Relaxed structures: Fm-3m Be2C(111) on F-43m BP(111)B

4 cells of Be2C(111) on 4 of BP(111)B, with [1-10] along [10-1]; the film is strained by +4.7% and +4.7% in the plane and −1.2% along its normal. The learned potential PET-MAD placed the film on the substrate, for up to three pairs of terminations. DFT then relaxed up to 6 Å on each side of the interface, with the rest of the substrate held and the rest of the film rigid, and the same atoms of each slab alone.

The interface (36 B, 64 Be, 32 C and 36 P atoms), relaxed in r2SCAN+rVV10:
168
Lattice="6.4021 0 0 -3.201 5.5444 0 0 0 56" pbc="T T F"
B 0.001 0.061 7.145
B -1.555 2.751 7.144
B 1.553 2.755 7.144
P 1.666 0.895 7.322
P 4.736 0.891 7.324
P -0.001 3.779 7.32
P 3.2 3.703 7.375
B 1.612 0.921 9.363
B 4.798 0.921 9.364
B 0.004 3.706 9.362
B 3.204 3.699 9.416
P 0.004 1.849 10.008
P 3.204 1.844 10.023
P -1.592 4.624 10.022
P 1.598 4.625 10.023
B 0 1.848 11.981
B 3.201 1.848 11.981
B -1.601 4.62 11.981
B 1.601 4.62 11.981
P 0 0 12.634
P 3.201 0 12.634
P -1.601 2.772 12.634
P 1.601 2.772 12.634
B 0 0 14.594
B 3.201 0 14.594
B -1.6 2.772 14.594
B 1.601 2.772 14.594
P 1.601 0.924 15.248
P 4.802 0.924 15.248
P 0 3.696 15.248
P 3.201 3.696 15.248
B 1.601 0.924 17.208
B 4.802 0.924 17.208
B 0 3.696 17.208
B 3.201 3.696 17.208
P 0 1.848 17.861
P 3.201 1.848 17.861
P -1.601 4.62 17.861
P 1.601 4.62 17.861
B 0 1.848 19.822
B 3.201 1.848 19.822
B -1.601 4.62 19.822
B 1.601 4.62 19.822
P 0 0 20.475
P 3.201 0 20.475
P -1.6 2.772 20.475
P 1.601 2.772 20.475
B 0 0 22.435
B 3.201 0 22.435
B -1.601 2.772 22.435
B 1.601 2.772 22.435
P 1.601 0.924 23.088
P 4.802 0.924 23.088
P 0 3.696 23.088
P 3.201 3.696 23.088
B 1.6 0.931 25.048
B -0.007 3.695 25.043
B 3.206 3.695 25.043
B 4.801 0.928 25.06
P 0.002 1.855 25.713
P 3.197 1.855 25.713
P -1.602 4.628 25.697
P 1.599 4.606 25.678
B -1.602 4.608 27.645
B 1.599 4.616 27.611
B -0.028 1.868 27.676
B 3.226 1.868 27.677
P 0.016 0.015 28.32
P 3.182 0.015 28.32
P 1.599 2.716 28.393
P -1.602 2.799 28.364
Be 1.598 4.66 29.575
B 1.598 2.377 30.533
Be -1.603 2.979 30.49
Be 0.105 0.123 30.563
Be 3.091 0.124 30.564
C 0.171 1.983 31.19
C 3.025 1.983 31.19
C 1.598 4.895 31.232
C -1.603 4.709 31.252
Be 4.8 1.076 31.771
Be 0.045 3.818 31.78
Be 3.15 3.818 31.78
Be 1.598 0.923 31.938
Be 3.145 1.982 33.05
Be 1.598 4.786 33.038
Be 0.051 1.982 33.05
Be -1.603 4.654 33.058
C 4.799 1.083 33.637
C 1.598 1.029 33.717
C 0.014 3.814 33.668
C 3.182 3.814 33.668
Be 0.014 0.118 34.297
Be 3.181 0.118 34.297
Be -1.603 2.866 34.295
Be 1.598 2.916 34.313
Be 1.598 1.045 35.51
Be 4.799 1.045 35.51
Be -0.003 3.817 35.51
Be 3.198 3.817 35.51
C -0.002 0.121 36.141
C 3.199 0.121 36.141
C -1.603 2.893 36.141
C 1.598 2.893 36.141
Be -0.002 1.969 36.771
Be 3.199 1.969 36.771
Be -1.603 4.741 36.771
Be 1.598 4.741 36.771
Be -0.003 0.121 37.977
Be 3.198 0.121 37.977
Be -1.603 2.893 37.977
Be 1.598 2.893 37.977
C -0.002 1.969 38.607
C 3.199 1.969 38.607
C -1.603 4.741 38.607
C 1.598 4.741 38.607
Be 1.598 1.044 39.237
Be 4.799 1.044 39.237
Be -0.002 3.817 39.237
Be 3.199 3.817 39.237
Be -0.003 1.969 40.443
Be 3.198 1.969 40.443
Be -1.603 4.741 40.443
Be 1.598 4.741 40.443
C 1.598 1.045 41.074
C 4.799 1.045 41.074
C -0.002 3.817 41.074
C 3.199 3.817 41.074
Be -0.002 0.12 41.704
Be 3.199 0.12 41.704
Be -1.603 2.893 41.704
Be 1.598 2.893 41.704
Be 1.598 1.045 42.91
Be 4.799 1.045 42.91
Be -0.003 3.817 42.91
Be 3.198 3.817 42.91
C -0.002 0.121 43.54
C 3.199 0.121 43.54
C -1.603 2.893 43.54
C 1.598 2.893 43.54
Be -0.002 1.969 44.17
Be 3.199 1.969 44.17
Be -1.603 4.741 44.17
Be 1.598 4.741 44.17
Be -0.002 0.122 45.374
Be 3.199 0.122 45.374
Be -1.603 2.894 45.374
Be 1.598 2.894 45.374
C -0.003 1.97 45.995
C 3.198 1.97 45.995
C -1.603 4.742 45.995
C 1.598 4.742 45.995
Be 1.599 1.046 46.632
Be 4.8 1.046 46.632
Be -0.002 3.818 46.632
Be 3.2 3.818 46.632
Be -0.002 1.971 47.858
Be 3.199 1.971 47.858
Be -1.603 4.743 47.858
Be 1.599 4.743 47.858
C 1.599 1.046 48.484
C 4.8 1.046 48.484
C -0.001 3.818 48.484
C 3.2 3.818 48.484
Be -0.002 0.124 48.922
Be 3.199 0.124 48.922
Be -1.603 2.896 48.922
Be 1.598 2.896 48.922

The strained slab of Fm-3m Be2C(111) alone (64 Be and 32 C atoms), relaxed in r2SCAN+rVV10:
96
Lattice="6.4021 0 0 -3.201 5.5444 0 0 0 32" pbc="T T F"
Be -0.004 0.136 6.89
Be 3.197 0.136 6.89
Be -1.604 2.909 6.89
Be 1.597 2.909 6.89
C -0.004 1.984 7.331
C 3.197 1.984 7.33
C -1.604 4.757 7.33
C 1.597 4.757 7.33
Be 1.597 1.06 7.966
Be 4.798 1.06 7.965
Be -0.004 3.833 7.965
Be 3.197 3.833 7.965
Be -0.004 1.984 9.214
Be 3.197 1.984 9.214
Be -1.604 4.757 9.214
Be 1.597 4.757 9.214
C 1.597 1.06 9.83
C 4.798 1.06 9.83
C -0.004 3.833 9.83
C 3.197 3.833 9.83
Be -0.004 0.136 10.462
Be 3.197 0.136 10.462
Be -1.604 2.909 10.462
Be 1.597 2.909 10.462
Be 1.597 1.06 11.67
Be 4.798 1.06 11.67
Be -0.004 3.833 11.67
Be 3.197 3.833 11.67
C -0.003 0.136 12.3
C 3.198 0.136 12.3
C -1.604 2.909 12.3
C 1.597 2.909 12.3
Be -0.003 1.984 12.93
Be 3.198 1.984 12.93
Be -1.604 4.756 12.93
Be 1.597 4.756 12.93
Be -0.004 0.136 14.136
Be 3.197 0.136 14.136
Be -1.604 2.909 14.136
Be 1.597 2.909 14.136
C -0.003 1.984 14.766
C 3.198 1.984 14.766
C -1.604 4.757 14.766
C 1.597 4.757 14.766
Be 1.597 1.06 15.397
Be 4.798 1.06 15.397
Be -0.003 3.832 15.397
Be 3.198 3.832 15.397
Be -0.004 1.984 16.603
Be 3.197 1.984 16.603
Be -1.604 4.757 16.603
Be 1.597 4.757 16.603
C 1.597 1.06 17.233
C 4.798 1.06 17.233
C -0.003 3.833 17.233
C 3.198 3.833 17.233
Be -0.003 0.136 17.863
Be 3.198 0.136 17.863
Be -1.604 2.908 17.863
Be 1.597 2.908 17.863
Be 1.597 1.06 19.069
Be 4.798 1.06 19.069
Be -0.004 3.833 19.069
Be 3.197 3.833 19.069
C -0.003 0.136 19.7
C 3.198 0.136 19.7
C -1.604 2.909 19.7
C 1.597 2.909 19.7
Be -0.003 1.984 20.33
Be 3.198 1.984 20.33
Be -1.604 4.756 20.33
Be 1.597 4.756 20.33
Be -0.003 0.137 21.534
Be 3.198 0.137 21.534
Be -1.604 2.909 21.534
Be 1.597 2.909 21.534
C -0.004 1.985 22.154
C 3.197 1.985 22.154
C -1.604 4.757 22.154
C 1.597 4.757 22.154
Be 1.598 1.062 22.791
Be 4.799 1.062 22.791
Be -0.003 3.834 22.791
Be 3.199 3.834 22.791
Be -0.003 1.987 24.017
Be 3.198 1.987 24.017
Be -1.603 4.759 24.017
Be 1.598 4.759 24.017
C 1.598 1.062 24.644
C 4.799 1.062 24.644
C -0.002 3.834 24.644
C 3.199 3.834 24.644
Be -0.004 0.139 25.081
Be 3.198 0.139 25.081
Be -1.604 2.911 25.081
Be 1.597 2.911 25.081

The interface (36 B, 64 Be, 32 C and 36 P atoms), relaxed in r2SCAN+rVV10:
168
Lattice="6.4021 0 0 -3.201 5.5444 0 0 0 57.6" pbc="T T F"
P 1.602 4.63 6.945
B 4.812 0.741 8.316
B 0.168 3.811 8.318
B 3.041 3.795 8.318
B 1.608 0.942 8.596
P -0.006 1.873 8.803
P 3.224 1.863 8.8
P -1.597 4.618 8.795
P 1.609 4.624 9.315
B -0.007 1.842 10.905
B 3.207 1.867 10.903
B -1.594 4.613 10.89
B 1.591 4.623 11.173
P 3.176 0.03 11.607
P -1.598 2.775 11.565
P 1.596 2.757 11.614
P -3.175 5.539 11.608
B 0 0 13.565
B 3.201 0 13.565
B -1.6 2.772 13.565
B 1.601 2.772 13.565
P 1.601 0.924 14.218
P 4.802 0.924 14.218
P 0 3.696 14.218
P 3.201 3.696 14.218
B 1.601 0.924 16.178
B 4.802 0.924 16.178
B 0 3.696 16.178
B 3.201 3.696 16.178
P 0 1.848 16.832
P 3.201 1.848 16.832
P -1.601 4.62 16.832
P 1.601 4.62 16.832
B 0 1.848 18.792
B 3.201 1.848 18.792
B -1.601 4.62 18.792
B 1.601 4.62 18.792
P 0 0 19.445
P 3.201 0 19.445
P -1.6 2.772 19.445
P 1.601 2.772 19.445
B 0 0 21.405
B 3.201 0 21.405
B -1.601 2.772 21.405
B 1.601 2.772 21.405
P 1.601 0.924 22.059
P 4.802 0.924 22.059
P 0 3.696 22.059
P 3.201 3.696 22.059
B 1.601 0.924 24.019
B 4.802 0.924 24.019
B 0 3.696 24.019
B 3.201 3.696 24.019
P 0 1.848 24.672
P 3.201 1.848 24.672
P -1.601 4.62 24.672
P 1.601 4.62 24.672
B 3.201 1.848 26.566
B -0.001 1.845 26.668
B -1.604 4.622 26.669
B 1.602 4.621 26.668
P 3.2 0.028 27.294
P 6.401 0 27.324
P 1.624 2.757 27.294
P 4.777 2.758 27.295
B 3.199 0.601 29.155
B 2.119 2.47 29.155
B 4.279 2.471 29.156
B 3.198 5.543 29.281
P 1.551 0.896 30.062
P 4.846 0.896 30.062
P 3.199 3.749 30.062
Be 1.592 0.924 32.249
Be 4.792 0.923 32.248
Be 3.191 3.695 32.249
Be -0.009 3.695 32.456
C 3.199 1.843 32.922
C -0.001 1.858 32.931
C -1.59 4.608 32.931
C 1.585 4.607 32.931
Be 3.203 0.026 33.463
Be 1.629 2.749 33.462
Be 4.774 2.748 33.463
Be 3.203 5.537 33.47
Be -0.003 1.842 34.747
Be -1.605 4.616 34.747
Be 1.598 4.616 34.747
Be 3.197 1.844 34.775
C 3.197 0.001 35.398
C 1.602 2.765 35.398
C 4.793 2.765 35.398
C 3.198 5.54 35.397
Be 1.599 0.915 35.999
Be 4.806 0.915 35.999
Be 0.002 3.688 35.994
Be 3.203 3.692 35.999
Be 1.599 2.766 37.227
Be 4.8 2.766 37.227
Be -0.002 5.538 37.227
Be 3.2 5.538 37.227
C 1.599 0.918 37.858
C 4.8 0.918 37.858
C -0.001 3.691 37.858
C 3.2 3.691 37.858
Be -0.001 1.842 38.488
Be 3.2 1.842 38.488
Be -1.601 4.614 38.488
Be 1.6 4.614 38.488
Be 1.599 0.918 39.694
Be 4.8 0.918 39.694
Be -0.001 3.69 39.694
Be 3.2 3.69 39.694
C -0.001 1.842 40.324
C 3.2 1.842 40.324
C -1.602 4.615 40.324
C 1.599 4.615 40.324
Be 1.6 2.766 40.955
Be 4.801 2.766 40.955
Be -0.001 5.538 40.955
Be 3.2 5.538 40.955
Be -0.002 1.842 42.16
Be 3.2 1.842 42.16
Be -1.602 4.614 42.16
Be 1.599 4.614 42.16
C 1.599 2.767 42.791
C 4.8 2.767 42.791
C -0.001 5.539 42.791
C 3.2 5.539 42.791
Be 1.6 0.918 43.421
Be 4.801 0.918 43.421
Be -0.001 3.69 43.421
Be 3.2 3.69 43.421
Be 1.599 2.766 44.627
Be 4.8 2.766 44.627
Be -0.002 5.538 44.627
Be 3.2 5.538 44.627
C 1.599 0.918 45.257
C 4.8 0.918 45.257
C -0.001 3.691 45.257
C 3.2 3.691 45.257
Be -0.001 1.842 45.888
Be 3.2 1.842 45.888
Be -1.601 4.614 45.888
Be 1.6 4.614 45.888
Be 1.599 0.919 47.092
Be 4.8 0.919 47.092
Be -0.002 3.691 47.092
Be 3.199 3.691 47.092
C -0.002 1.842 47.712
C 3.199 1.842 47.712
C -1.603 4.615 47.712
C 1.598 4.615 47.712
Be 1.599 2.768 48.349
Be 4.8 2.768 48.349
Be -0.002 5.54 48.349
Be 3.199 5.54 48.349
Be -0.003 1.844 49.575
Be 3.198 1.844 49.575
Be -1.604 4.616 49.575
Be 1.597 4.616 49.575
C 1.599 2.768 50.201
C 4.8 2.768 50.201
C -0.002 5.54 50.201
C 3.199 5.54 50.201
Be 1.597 0.92 50.639
Be 4.798 0.92 50.639
Be -0.004 3.692 50.639
Be 3.197 3.692 50.639
